Relaxed structures: amorphous As25Ge25Se50

A learned potential made each cell by melting and quenching, and DFT then relaxed it at 0 K.

A cell of the glass, with its volume free (24 As, 24 Ge and 48 Se atoms), relaxed in r2SCAN+rVV10:
96
Lattice="13.8595 0 0 0 13.8595 0 0 0 13.8595" pbc="T T T"
As 6.352 10.219 0.039
Ge 6.999 5.75 0.139
Se 2.867 10.652 0.177
Se 1.792 3.459 0.31
Se 0.27 13.587 0.261
As 5.602 3.765 0.521
As 8.503 9.072 0.524
Se 2.67 7.037 0.744
As 7.376 12.368 0.772
Ge 2.434 12.884 0.92
As 11.88 6.13 1.158
Ge 3.443 4.826 1.334
As 11.173 2.281 1.445
Ge 12.159 9.566 1.562
Se 11.073 11.724 1.625
As 10.121 4.506 1.805
As 7.867 7.155 2.017
As 8.878 10.952 2.187
Se 5.464 7.43 2.337
Se 13.247 2.501 2.613
As 10.981 7.757 2.749
Ge 6.236 2.999 2.781
Se 0.282 9.528 2.887
Se 7.816 1.235 3.149
Se 2.586 12.453 3.222
Ge 5.487 9.874 3.334
Se 4.155 2.328 3.71
As 3.253 4.523 3.762
As 0.505 6.073 4.142
Se 10.447 4.595 4.169
Se 13.017 12.881 4.248
As 1.243 0.294 4.308
Se 7.043 4.638 4.292
Ge 12.813 4.121 4.351
As 12.902 8.071 4.38
As 5.197 6.106 4.46
Se 5.479 12.528 4.66
Se 7.521 9.245 4.759
Se 3.653 9.189 4.906
Ge 7.884 1.024 5.559
Ge 11.677 1.026 5.631
Ge 7.236 11.347 5.786
Se 10.987 10.25 5.923
Se 9.087 12.838 5.862
Ge 4.206 11.099 6.187
Se 13.273 2.832 6.27
As 1.169 6.913 6.411
Ge 12.754 11.827 6.421
Se 2.034 0.21 6.556
Se 9.45 2.549 6.645
Se 5.92 1.396 6.829
As 3.35 5.694 6.806
Se 0.739 10.414 6.833
Se 3.069 3.308 7.163
Se 11.324 6.448 7.176
Se 7.419 5.09 7.649
As 2.388 11.958 7.627
Ge 10.864 8.727 7.809
Se 6.004 10.929 7.772
Se 12.187 13.631 7.792
As 13.474 5.823 8.017
Se 8.516 8.835 8.317
Ge 6.994 2.87 8.447
As 9.027 1.457 8.772
Se 3.798 6.749 8.902
Ge 5.976 5.875 9.345
Ge 3.272 2.916 9.46
Se 12.157 9.438 9.614
Se 3.946 0.618 9.662
Se 10.591 2.896 9.847
Ge 13.33 7.365 9.959
Se 5.46 3.678 10.372
Se 1.281 3.649 10.507
Se 4.404 9.835 10.501
As 8.633 8.959 10.733
Se 6.961 12.66 10.784
Se 0.76 11.555 10.892
Ge 7.263 6.962 11.135
Se 1.483 7.964 11.091
Se 12.169 5.83 11.306
Ge 6.597 10.396 11.42
Ge 2.994 11.301 11.744
As 0.629 13.81 11.74
Se 10.732 13.183 11.804
Ge 3.144 13.747 11.774
Ge 10.441 1.686 11.892
Se 8.457 5.153 12.158
As 2.474 4.776 12.255
Ge 8.442 13.184 12.58
Se 8.236 1.713 12.778
Se 5.543 7.232 12.75
Ge 10.861 7.34 12.914
As 0.86 6.501 12.971
Se 12.046 2.891 13.133
Se 12.564 9.171 13.152
Se 4.117 0.487 13.85

A cell of the glass, with its volume free (24 As, 24 Ge and 48 Se atoms), relaxed in r2SCAN+rVV10:
96
Lattice="13.9451 0 0 0 13.9451 0 0 0 13.9451" pbc="T T T"
Se 11.887 2.651 0.077
Se 5.159 4.727 0.072
Se 1.428 7.127 0.157
Se 8.154 7.186 0.328
As 2.961 9.025 0.362
Ge 1.093 1.072 0.652
Se 6.987 1.796 0.859
Ge 3.513 3.484 1.119
As 10.696 1.008 1.419
As 9.966 11.047 1.399
As 3.628 0.946 1.505
As 11.733 7.39 1.796
Ge 8.646 8.994 1.841
Ge 4.87 6.437 1.879
Se 12.352 13.373 2.049
Se 9.074 3.808 2.08
Se 12.852 9.525 2.136
Ge 8.386 6.033 2.433
Ge 1.352 6.466 2.419
Se 6.425 9.56 2.513
Se 3.031 4.838 3.108
Se 13.079 5.804 3.05
Se 6.464 13.361 3.246
As 4.076 13.222 3.329
As 9.919 7.66 3.539
Se 1.173 1.531 3.701
Se 6.445 5.583 3.674
Se 9.528 11.68 3.684
Se 2.208 8.083 3.927
Ge 12.884 0.809 3.962
As 11.539 2.832 4.032
Ge 7.205 11.225 4.01
Ge 0.243 9.42 4.071
Se 1.125 11.606 4.279
Se 9.587 1.796 4.958
As 7.238 8.199 5.681
Ge 3.998 0.099 5.774
Se 12.648 13.428 5.919
Se 3.607 2.544 5.959
Ge 12.132 4.357 6.028
Se 0.645 4.494 5.954
Se 12.979 8.951 6.038
As 1.183 2.208 6.08
As 2.55 10.943 6.125
Se 6.901 10.52 6.307
Ge 10.81 0.752 6.674
Se 8.788 4.972 6.678
Se 6.153 13.794 6.655
Se 5.762 6.9 7.21
As 2.218 13.111 7.327
Ge 0.966 9.41 7.378
Se 2.256 7.398 7.619
As 8.163 7.06 7.736
Se 9.71 12.942 7.799
Se 11.751 2.621 8.012
Se 12.076 6.87 8.472
Ge 3.943 2.232 8.552
Ge 9.605 3.698 8.557
Ge 5.521 0.145 9.041
Se 7.857 2.157 9.01
Se 4.741 4.406 9.223
Se 13.425 12.217 9.209
As 3.606 12.409 9.252
Se 1.689 2.171 9.407
As 1.116 4.524 9.406
Ge 5.305 7.888 9.532
Ge 8.865 0.094 9.709
As 0.359 10.045 9.702
Se 6.181 10.024 9.68
Ge 12.122 8.795 9.945
As 2.889 7.623 9.979
Se 10.188 10.256 10.01
Ge 11.893 5.757 10.569
Se 9.725 4.77 10.666
As 3.086 5.237 10.782
Ge 11.719 11.895 10.811
Se 7.342 12.767 10.818
Se 6.754 6.755 10.995
Se 10.916 0.238 11.163
Se 13.448 4.086 11.166
Ge 2.983 13.519 11.43
Se 4.393 1.464 12.035
Se 12.115 7.607 12.024
Ge 6.723 9.079 12.025
As 0.737 13.912 12.336
As 2.091 10.334 12.375
As 8.214 2.124 12.791
Se 4.536 7.962 12.811
Se 3.996 11.748 12.765
Se 12.394 10.973 12.884
Ge 9.573 0.129 13.348
As 0.603 11.848 13.652
Se 8.449 12.003 13.689
Se 1.552 3.383 13.802
As 9.842 3.894 13.759
As 5.409 0.219 13.866

A cell of the glass, with its volume free (24 As, 24 Ge and 48 Se atoms), relaxed in r2SCAN+rVV10:
96
Lattice="13.9895 0 0 0 13.9895 0 0 0 13.9895" pbc="T T T"
Se 12.647 11.062 0.08
Ge 0.28 12.929 0.097
Ge 5.45 13.391 0.284
Se 2.916 8.632 0.412
Se 6.688 8.199 0.564
Ge 3.896 2.362 0.783
Se 10.113 6.605 0.881
Ge 7.846 1.714 1.028
Se 13.501 7.202 0.954
As 6.243 5.992 1.259
Se 12.393 3.232 1.526
As 8.491 4.977 1.495
Ge 11.291 1.121 1.735
Se 2.047 11.925 1.978
Se 2.123 1.937 2.337
Se 9.741 11.007 2.257
As 5.792 2.225 2.359
As 13.986 8.933 2.519
As 5.382 13.827 2.712
Se 12.626 13.439 2.8
Se 9.266 1.248 2.939
As 2.923 13.899 3.243
As 6.589 10.647 3.261
As 8.614 9.119 3.484
Se 3.486 6.406 3.604
As 11.901 8.45 3.736
As 10.744 12.363 3.92
Ge 1.311 7.423 3.988
Se 0.151 5.408 4.271
Se 10.706 4.731 4.422
Se 7.061 6.672 4.49
Se 4.743 9.906 4.715
As 12.144 10.48 5.045
Se 7.539 12.009 5.046
Ge 4.915 7.58 5.078
Ge 12.272 6.472 5.488
Se 0.384 1.104 5.91
As 8.312 9.845 5.86
As 8.952 4.268 5.95
Se 5.389 3.446 6.19
Se 1.266 8.452 6.192
As 0.429 10.701 6.195
As 13.286 3.183 6.537
As 8.358 6.643 6.532
Se 4.126 13.838 6.502
Ge 10.481 10.492 6.85
As 3.129 3.799 7.056
Ge 2.394 1.366 7.191
As 11.276 1.965 7.36
Se 4.476 7.163 7.393
Se 8.589 13.932 7.372
Se 9.984 3.866 8.126
Ge 6.508 6.124 8.125
Se 11.483 8.686 8.058
Ge 10.647 12.715 8.158
As 6.175 10.495 8.261
As 6.195 3.646 8.455
Ge 13.458 10.031 8.481
As 0.481 3.997 8.601
Se 12.925 5.832 8.614
Ge 4.008 13.294 8.826
Ge 7.306 12.677 8.896
Se 3.923 10.947 9.037
Se 3.932 3.852 9.314
Se 1.981 0.362 9.366
Se 12.078 0.978 9.37
Se 1.222 8.788 9.509
Se 5.848 0.093 10.12
Ge 6.714 7.316 10.309
Se 12.945 11.538 10.253
Se 9.285 12.191 10.281
Ge 13.227 2.825 10.375
Ge 13.765 7.128 10.405
As 9.238 9.746 10.533
As 6.749 9.766 10.568
Se 8.675 6.498 11.421
Se 4.699 6.769 11.489
Se 11.989 8.151 11.561
Se 11.703 4.172 11.651
Se 1.232 6.115 11.944
Ge 13.556 10.002 12.15
Se 0.471 1.903 12.221
Se 1.72 11.771 12.184
Se 6.6 3.303 12.262
Se 9.381 10.054 12.945
Se 3.799 0.66 13.128
Ge 5.365 5.161 13.092
Ge 12.425 2.567 13.241
Ge 0.903 8.116 13.247
Se 11.057 0.598 13.417
Ge 8.729 7.831 13.398
As 8.657 3.475 13.507
Se 5.309 11.164 13.585
Se 7.683 13.785 13.639
Se 3.203 4.399 13.825
Ge 3.012 10.941 13.949

A cell of the glass, with its volume free (24 As, 24 Ge and 48 Se atoms), relaxed in r2SCAN+rVV10:
96
Lattice="13.9328 0 0 0 13.9328 0 0 0 13.9328" pbc="T T T"
Se 12.95 10.613 0.023
As 6.018 1.849 0.056
As 0.501 3.933 0.208
Se 2.83 9.985 0.162
Se 0.793 7.413 0.606
As 2.373 0.004 0.751
Ge 9.764 6.871 0.816
Ge 12.295 12.748 0.773
As 7.462 5.953 1.05
As 5.587 13.553 1.102
Se 11.358 5.118 1.208
Se 13.563 2.054 1.326
Se 3.963 5.041 1.333
Se 9.401 2.535 1.733
Se 6.235 9.653 1.805
Se 7.78 12.901 2.018
Ge 13.065 6.481 2.081
Ge 2.194 6.341 2.177
As 10.24 8.952 2.184
Ge 3.938 9.961 2.226
Ge 13.833 10.495 2.41
Ge 1.594 12.463 2.604
Ge 6.867 7.559 2.773
Ge 8.144 1.059 3.052
Se 12.031 12.218 3.076
Se 12.132 8.148 3.443
Se 5.937 1.838 3.513
Se 0.599 5.273 3.558
Se 3.13 8.042 3.713
Se 3.671 11.746 3.698
Se 8.708 8.412 4.009
As 0.638 0.262 4.155
Ge 5.216 6.846 4.512
Se 7.936 5.075 4.725
Se 9.684 0.757 4.782
Se 2.782 0.928 5.05
Ge 6.295 3.416 5.237
Se 4.262 4.74 5.231
Se 0.44 10.603 5.631
Se 11.523 5.533 5.813
Se 6.922 12.196 5.79
As 13.464 12.808 5.972
Se 10.87 9.336 6.293
Ge 8.083 0.193 6.438
Se 5.965 8.102 6.405
Se 0.186 3.258 6.625
As 10.318 3.573 6.581
Ge 7.694 6.457 6.747
Ge 10.139 7.155 6.94
Ge 1.779 1.488 7.092
As 12.177 2.008 7.14
Se 6.866 2.161 7.178
Ge 13.079 9.372 7.221
Se 0.432 7.34 7.408
As 6.444 11.406 7.992
Se 0.78 13.475 7.97
Se 3.134 9.945 8.05
Se 9.567 13.629 8.196
Se 3.492 2.366 8.472
Se 6.949 5.063 8.533
Se 11.023 3.248 8.917
As 12.56 5.417 8.898
Se 4.834 12.941 8.856
Ge 1.465 8.764 9.138
Se 10.704 6.881 9.225
Ge 3.047 5.766 9.425
As 9.609 10.269 9.449
Se 13.396 10.135 9.453
As 8.166 12.264 9.596
As 5.476 6.539 9.821
Se 7.743 8.787 9.87
Ge 4.132 10.896 10.164
Se 0.136 1.904 10.338
Se 7.484 1.612 10.53
As 2.589 1.727 10.622
Se 2.316 7.583 10.997
Se 2.05 11.992 11.146
Se 12.854 5.628 11.279
Se 11.029 12.779 11.262
As 2.78 4.128 11.431
Ge 0.375 3.825 11.68
As 10.652 10.428 11.723
As 5.509 0.909 11.773
Se 6.109 5.377 11.833
As 8.947 3.03 11.907
Se 11.169 2.095 12.193
Ge 8.049 8.442 12.222
Se 10.014 7.117 12.418
As 5.7 12.518 12.757
Se 8.673 10.555 13.136
Ge 3.234 12.222 13.148
As 6.145 7.279 13.336
Ge 10.475 13.931 13.275
As 0.116 0.292 13.707
Ge 8.428 1.501 13.738
As 2.928 3.369 13.859

A cell of the glass, with its volume free (24 As, 24 Ge and 48 Se atoms), relaxed in r2SCAN+rVV10:
96
Lattice="13.892 0 0 0 13.892 0 0 0 13.892" pbc="T T T"
Se 10.477 9.003 0.007
As 1.406 4.083 0.117
Se 1.466 8.051 0.222
Ge 5.303 8.484 0.226
Se 4.723 6.169 0.386
As 5.521 2.234 0.482
As 9.741 3.95 0.717
As 4.342 0.083 0.754
As 11.876 5.231 0.838
Se 12.605 11.463 0.761
As 8.114 5.776 1.02
Ge 12.621 1.66 1.288
Ge 10.51 12.373 1.433
Se 0.742 0.499 1.811
Se 2.871 10.99 1.816
Se 3.923 2.92 2.155
Se 6.466 9.269 2.166
Se 10.775 0.664 2.375
Se 12.693 3.705 2.5
As 5.889 13.35 2.745
Ge 5.02 10.978 2.914
Se 9.135 6.808 2.952
Se 12.888 8.23 3.026
Ge 12.407 10.552 2.995
Se 10.05 10.854 3.22
Se 7.711 3.129 3.379
Se 1.645 5.808 3.523
As 1.349 8.219 3.626
Ge 5.402 3.424 3.953
Ge 7.805 5.363 4.283
Se 5.45 5.761 4.399
Se 8.252 0.043 4.625
Se 13.305 11.965 4.624
Se 2.324 13.536 4.578
Ge 1.8 11.151 4.834
Ge 4.635 13.802 4.855
Se 4.707 10.295 5.227
As 7.677 11.765 5.384
Se 12.271 5.444 5.687
Ge 0.749 5.786 5.734
Se 4.68 2.128 5.797
As 10.449 2.253 6.037
Se 9.688 8.945 6.053
As 1.267 8.132 6.176
As 8.013 1.745 6.369
Se 11.525 0.136 6.502
Se 8.691 5.392 6.475
Se 12.928 8.988 6.501
As 5.509 12.165 6.529
As 7.705 7.597 6.741
As 0.262 2.614 7.014
Se 1.982 4.31 7.157
Ge 9.04 10.9 7.302
Se 1.991 11.602 7.527
Ge 12.497 4.282 7.789
Se 3.835 7.878 7.997
As 11.494 7.538 8.116
Ge 13.628 10.736 8.169
Se 7.96 0.377 8.336
As 10.499 3.019 8.419
Ge 11.185 11.333 8.617
Ge 11.819 0.922 8.74
Se 5.06 4.816 8.817
Ge 2.683 9.749 8.943
Se 7.398 10.078 8.855
Se 0.248 1.432 9.133
As 8.037 7.759 9.123
Se 13.131 6.09 9.247
Ge 7.443 4.909 9.407
Ge 7.431 2.329 9.757
Se 4.018 0.431 9.881
Se 11.189 9.25 9.888
As 4.671 6.826 10.035
Se 0.593 9.389 9.998
Se 11.206 13.067 10.282
Se 4.378 10.444 10.443
Se 2.425 6.259 10.83
As 5.745 1.304 11.281
Se 9.283 1.958 11.338
Ge 3.616 12.49 11.362
Se 10.3 6.154 11.552
Se 6.969 4.831 11.905
As 2.132 2.498 12.239
Ge 9.191 4.119 12.25
As 4.514 3.221 12.336
Se 7.05 8.684 12.349
Se 1.432 12.528 12.303
Ge 9.181 10.483 12.381
As 13.13 4.37 12.749
Se 12.458 2.067 12.838
Se 5.247 12.363 13.115
Ge 2.593 6.144 13.201
Ge 8.99 7.343 13.205
As 3.136 9.755 13.638
Ge 1.957 0.534 13.682
Se 8.809 12.539 13.743

A cell of the glass, with its volume free (24 As, 24 Ge and 48 Se atoms), relaxed in r2SCAN+rVV10:
96
Lattice="13.8719 0 0 0 13.8719 0 0 0 13.8719" pbc="T T T"
Ge 7.683 3.688 0.032
Ge 12.43 4.68 0.118
As 0.601 1.366 0.231
Se 10.93 13.382 0.364
Ge 5.128 0.997 0.782
Se 3.374 2.586 0.815
Se 11.055 2.894 0.834
Se 7.667 11.859 0.785
Se 5.14 9.226 0.929
Ge 0.422 7.571 1.05
Se 4.107 12.772 1.221
Ge 7.065 7.091 1.508
Se 12.321 6.388 1.736
Ge 0.144 10.006 1.651
Se 7.115 1.848 1.958
Se 8.524 4.971 2.111
Se 2.372 6.829 2.21
Ge 6.867 10.209 2.336
Se 8.64 8.747 2.706
Se 2.179 10.555 2.715
Se 12.272 9.634 3.242
Ge 6.91 3.793 3.496
As 10.67 11.427 3.557
Se 13.478 0.329 3.727
Se 4.85 4.907 3.69
As 3.143 0.448 3.881
As 6.265 6.904 3.992
As 2.183 8.488 3.952
As 2.206 2.757 4.299
Se 5.65 10.803 4.331
Ge 4.591 8.654 4.577
Se 11.926 3.346 4.695
Se 10.247 6.329 4.766
Se 5.085 1.374 5.036
Ge 11.804 13.06 5.005
Ge 0.019 2.152 5.242
Se 8.216 12.774 5.246
As 13.44 6.658 5.29
As 9.248 10.609 5.445
As 9.875 0.676 5.531
Se 7.982 3.317 5.568
As 2.413 12.962 5.825
Ge 0.672 10.905 5.953
Se 1.661 5.845 6.24
As 3.618 2.86 6.312
As 11.773 5.173 6.285
As 8.754 7.383 6.285
As 12.649 8.56 6.624
Se 4.389 8.449 6.953
Se 12.879 12.393 6.965
Ge 7.814 5.196 7.117
As 4.489 12.463 7.18
Ge 2.329 1.005 7.336
Se 0.138 1.923 7.618
As 10.305 10.586 7.77
Se 10.088 0.491 7.928
Se 5.597 5.489 7.96
As 10.507 8.09 8.005
As 3.795 10.358 8.291
Ge 0.458 8.574 8.441
As 1.403 10.812 8.378
As 1.9 6.528 8.509
Se 9.326 4.38 8.796
As 8.102 11.245 8.809
Se 6.371 1.818 9.027
Se 7.278 8.988 8.996
Ge 8.736 2.094 9.105
Se 3.482 13.698 9.06
Se 0.112 5.213 9.495
Ge 5.639 3.971 9.808
Se 3.33 3.545 10.41
Se 13.132 8.895 10.487
Ge 11.802 1.344 10.677
Se 12.587 12.806 10.772
Se 8.936 11.646 11.043
Se 4.562 7.368 11.118
Ge 6.227 9.066 11.14
Se 9.379 1.365 11.24
Ge 13.395 6.684 11.237
As 9.778 9.417 11.311
Se 5.074 11.163 11.439
Ge 6.085 5.605 11.646
Se 8.325 6.354 11.586
Se 1.581 0.691 11.969
Se 11.469 5.537 11.989
Se 5.729 1.072 12.348
Ge 3.527 2.061 12.279
Se 1.304 6.858 12.825
As 7.976 8.431 12.779
Ge 12.13 11.836 12.865
As 12.118 1.314 13.248
Se 11.065 9.778 13.34
Se 0.7 3.768 13.539
Se 5.482 4.926 13.802
Ge 5.503 11.358 13.762
Se 0.436 11.592 13.791
